Relaxed structures: P3221 SiO2(10-11) on Aea2 Si2CN4(100)

1 cell of SiO2(10-11) on 1 of Si2CN4(100), with [1-210] along [001]; the film is strained by +1.9% and −0.8% in the plane and +0.0% along its normal. The learned potential PET-MAD placed the film on the substrate, for up to three pairs of terminations. DFT then relaxed up to 6 Å on each side of the interface, with the rest of the substrate held and the rest of the film rigid, and the same atoms of each slab alone.

The interface (7 C, 28 N, 36 O and 32 Si atoms), relaxed in r2SCAN+rVV10:
103
Lattice="4.8351 0 0 2.4176 6.9684 0 0 0 50.4" pbc="T T F"
N 4.102 2.68 6.562
N 1.886 0.836 6.987
N 4.683 5.425 7.049
C 4.548 6.603 7.018
Si 2.612 2.332 7.056
Si 4.814 3.79 7.578
N 1.663 3.497 7.854
N 4.098 3.741 9.194
Si 2.419 4.102 9.313
N 2.147 5.763 9.496
C 7.036 6.93 9.795
N 4.607 1.131 10.082
Si 4.84 2.788 10.421
N 1.672 3.189 10.581
N 4.098 3.167 11.932
Si 2.423 2.816 12.086
N 2.144 1.196 12.471
C 2.175 0 12.612
N 4.561 5.772 12.753
Si 4.841 4.153 13.138
N 1.681 3.801 13.292
N 4.098 3.801 14.655
Si 2.423 4.153 14.81
N 2.144 5.772 15.194
C 4.593 0 15.335
N 4.561 1.196 15.476
Si 4.841 2.816 15.861
N 1.681 3.167 16.015
N 4.098 3.167 17.379
Si 2.423 2.816 17.533
N 2.144 1.196 17.918
C 2.175 0 18.059
N 4.561 5.772 18.2
Si 4.841 4.153 18.584
N 1.681 3.801 18.739
N 4.095 3.828 20.103
Si 2.423 4.191 20.252
N 2.186 5.839 20.515
C 4.654 0.054 20.702
N 4.649 1.245 20.873
Si 4.844 2.859 21.305
N 1.672 3.254 21.5
N 4.069 3.211 22.825
N 2.358 0.961 22.914
Si 2.448 2.662 22.93
C 5.129 6.791 23.084
N 5.503 5.642 23.192
Si 5 4.184 23.915
N 1.558 3.206 24.312
O 4.111 4.647 25.179
O 2.96 1.331 25.854
Si 1.862 2.548 25.876
O 2.351 6.378 26.362
Si 3.272 5.04 26.502
O 5.362 1.985 26.557
Si 4.22 0.883 26.79
O 2.359 3.751 26.839
O 4.356 5.226 27.667
O 3.82 0.993 28.35
Si 4.771 5.171 29.214
O 6.305 4.673 29.308
Si 3.14 0.921 29.818
O 4.541 6.646 29.804
O 3.902 4.165 30.117
O 2.249 2.228 30.185
Si 2.35 3.835 30.376
O 4.281 0.579 30.913
O 1.864 4.327 31.843
Si 4.829 0.941 32.383
O 4.835 2.554 32.539
O 1.473 0.323 32.557
Si 5.761 3.78 33.038
O 3.891 0.273 33.521
O 4.838 5.008 33.538
Si 4.829 6.62 33.694
O 1.863 3.232 34.235
O 1.864 0.012 35.164
Si 2.411 3.595 35.705
O 3.891 2.976 35.879
O 2.418 5.207 35.861
Si 3.343 6.434 36.36
O 1.473 2.926 36.842
O 4.838 0.694 36.86
Si 4.829 2.305 37.016
O 4.281 5.885 37.556
O 4.282 2.665 38.486
Si 4.829 6.248 39.027
O 2.418 0.892 39.183
O 6.269 5.513 39.159
Si 3.453 2.054 39.717
O 3.835 5.599 40.157
O 2.563 3.295 40.32
Si 2.396 4.909 40.307
O 4.506 1.336 40.732
O 6.408 5.324 41.707
O 1.878 0.486 42.165
Si 5.3 1.351 42.173
O 5.471 2.885 42.581
Si 5.529 6.554 42.721
O 4.284 0.591 43.172
Si 1.436 4.136 43.24
O 2.813 3.84 43.843
O 5.247 5.351 43.755

The strained slab of P3221 SiO2(10-11) alone (36 O and 18 Si atoms), relaxed in r2SCAN+rVV10:
54
Lattice="4.8351 0 0 2.4176 6.9684 0 0 0 32" pbc="T T F"
O 2.77 3.904 6.773
O 3.101 1.264 7.529
O 0.706 1.922 7.455
Si 2.171 2.577 7.614
O 2.344 6.292 8.076
Si 4.513 0.932 8.237
Si 2.943 4.784 8.191
O 4.382 4.971 8.935
O 2.253 3.483 8.983
O 4.415 1.374 9.801
Si 4.819 5.383 10.455
O 2.323 0.026 10.584
O 6.326 4.938 10.773
Si 3.398 1.145 11.06
O 2.552 2.45 11.513
O 3.904 4.677 11.576
Si 2.43 4.051 11.752
O 4.279 0.583 12.3
O 1.862 4.331 13.23
Si 4.826 0.946 13.77
O 1.471 0.327 13.944
O 4.833 2.558 13.926
Si 5.758 3.785 14.425
O 3.888 0.277 14.908
O 4.835 5.013 14.925
Si 4.827 6.625 15.081
O 1.861 3.236 15.622
O 1.862 0.016 16.551
Si 2.409 3.599 17.092
O 2.415 5.212 17.248
O 3.888 2.98 17.266
Si 3.341 6.438 17.747
O 4.835 0.698 18.247
O 1.471 2.931 18.229
Si 4.827 2.31 18.403
O 4.279 5.89 18.943
O 4.279 2.67 19.873
Si 4.826 6.252 20.414
O 6.267 5.517 20.546
O 2.415 0.896 20.57
Si 3.451 2.058 21.104
O 3.832 5.604 21.544
O 2.561 3.299 21.707
Si 2.393 4.913 21.694
O 4.504 1.341 22.119
O 6.405 5.329 23.094
O 1.875 0.49 23.552
Si 5.297 1.356 23.56
O 5.468 2.89 23.968
Si 5.526 6.559 24.108
O 4.282 0.596 24.559
Si 6.269 4.14 24.627
O 5.245 5.355 25.142
O 2.811 3.845 25.23

The interface (7 C, 28 N, 36 O and 32 Si atoms), relaxed in r2SCAN+rVV10:
103
Lattice="4.8351 0 0 2.4176 6.9684 0 0 0 51.2" pbc="T T F"
N 4.102 2.68 6.58
N 1.886 0.836 7.005
C 4.548 6.603 7.036
Si 2.612 2.332 7.074
N 4.683 5.425 7.067
Si 4.814 3.79 7.596
N 1.663 3.497 7.872
N 4.098 3.741 9.212
Si 2.419 4.102 9.331
N 2.147 5.763 9.514
C 7.036 6.93 9.813
N 4.607 1.131 10.1
Si 4.84 2.788 10.439
N 1.672 3.189 10.599
N 4.098 3.167 11.95
Si 2.423 2.816 12.104
N 2.144 1.196 12.489
C 2.175 0 12.63
N 4.561 5.772 12.771
Si 4.841 4.153 13.156
N 1.681 3.801 13.31
N 4.098 3.801 14.673
Si 2.423 4.153 14.828
N 2.144 5.772 15.212
C 4.593 0 15.353
N 4.561 1.196 15.494
Si 4.841 2.816 15.879
N 1.681 3.167 16.033
N 4.098 3.167 17.396
Si 2.423 2.816 17.551
N 2.144 1.196 17.935
C 2.175 0 18.077
N 4.561 5.772 18.218
Si 4.841 4.153 18.602
N 1.681 3.801 18.757
N 4.067 3.82 20.096
Si 2.442 4.344 20.225
N 2.242 6.005 20.283
C 4.861 0.175 20.598
N 5.04 1.339 20.83
Si 4.894 2.913 21.3
N 1.616 3.712 21.667
N 4.202 3.418 22.772
N 4.886 6.112 22.788
Si 2.604 3.004 23.134
Si 5.439 4.601 23.053
C 2.934 0.288 23.213
N 2.284 1.406 23.168
O 4.225 0.257 23.743
N 1.7 3.973 24.255
Si 4.762 0.621 25.226
O 3.767 6.881 25.433
O 4.828 2.209 25.477
Si 5.816 3.458 25.739
O 4.88 4.669 26.276
O 6.209 6.965 26.361
Si 4.775 6.266 26.514
O 2.027 3.006 26.889
O 4.245 6.59 27.993
Si 2.439 3.226 28.434
O 3.906 2.596 28.653
O 2.405 4.817 28.734
Si 3.329 6.053 29.195
O 1.484 2.486 29.514
O 4.811 0.303 29.7
Si 4.836 1.922 29.786
O 4.337 5.538 30.348
O 4.338 2.318 31.277
Si 4.885 5.901 31.818
O 2.474 0.545 31.974
O 6.364 5.282 31.992
Si 3.399 1.772 32.473
O 2.477 3 32.973
O 3.947 5.233 32.956
Si 2.468 4.612 33.129
O 4.337 1.223 33.669
O 1.921 4.972 34.599
Si 4.885 1.586 35.14
O 1.529 0.967 35.314
O 4.892 3.199 35.296
Si 5.817 4.425 35.795
O 3.947 0.918 36.277
O 4.894 5.653 36.294
Si 2.468 0.297 36.45
O 1.92 3.877 36.991
O 1.921 0.657 37.921
Si 2.467 4.239 38.462
O 3.979 3.668 38.557
O 2.474 5.852 38.618
Si 0.981 0.119 39.113
O 4.834 1.358 39.471
Si 4.793 2.918 39.73
O 1.571 3.541 39.761
O 4.277 6.66 40.371
O 4.013 3.301 41.078
Si 2.45 3.317 41.492
O 1.847 1.888 41.809
Si 2.176 0.258 41.887
O 3.736 0.083 42.153
O 1.997 4.558 42.289
O 3.675 6.484 42.937
Si 2.123 6.013 43.185
O 6.429 5.867 44.617

The strained slab of P3221 SiO2(10-11) alone (36 O and 18 Si atoms), relaxed in r2SCAN+rVV10:
54
Lattice="4.8351 0 0 2.4176 6.9684 0 0 0 34.56" pbc="T T F"
O 3.849 0.464 6.906
Si 4.495 0.059 8.21
O 3.611 6.45 8.395
O 6.132 5.932 9.242
O 4.515 1.377 9.366
Si 4.566 5.776 9.44
O 4.265 4.135 9.596
Si 4.952 2.747 9.899
O 1.67 2.825 10.35
O 4.215 6.37 10.962
O 4.056 2.619 11.723
Si 2.445 3.182 11.702
O 2.388 4.736 12.013
Si 3.366 6.001 12.243
O 4.865 0.286 12.752
O 1.635 2.396 12.876
Si 4.946 1.866 12.967
O 4.337 5.534 13.455
O 4.338 2.314 14.385
Si 4.885 5.896 14.925
O 2.474 0.541 15.081
O 6.364 5.278 15.099
Si 3.399 1.767 15.58
O 2.476 2.995 16.08
O 3.947 5.228 16.063
Si 2.468 4.607 16.236
O 4.337 1.219 16.777
O 1.92 4.967 17.706
Si 4.885 1.581 18.247
O 1.529 0.963 18.421
O 4.891 3.194 18.403
Si 5.817 4.42 18.902
O 3.947 0.913 19.384
O 4.894 5.649 19.402
Si 2.468 0.292 19.557
O 1.919 3.872 20.098
O 1.92 0.652 21.028
Si 2.467 4.235 21.569
O 3.979 3.663 21.664
O 2.474 5.848 21.725
Si 0.981 0.115 22.22
O 4.834 1.353 22.578
Si 4.793 2.913 22.837
O 1.571 3.537 22.868
O 4.277 6.655 23.479
O 4.013 3.296 24.185
Si 2.45 3.312 24.599
O 1.847 1.883 24.916
Si 2.176 0.254 24.994
O 3.736 0.078 25.26
O 1.997 4.554 25.396
O 3.674 6.48 26.044
Si 2.123 6.008 26.292
O 6.429 5.862 27.725
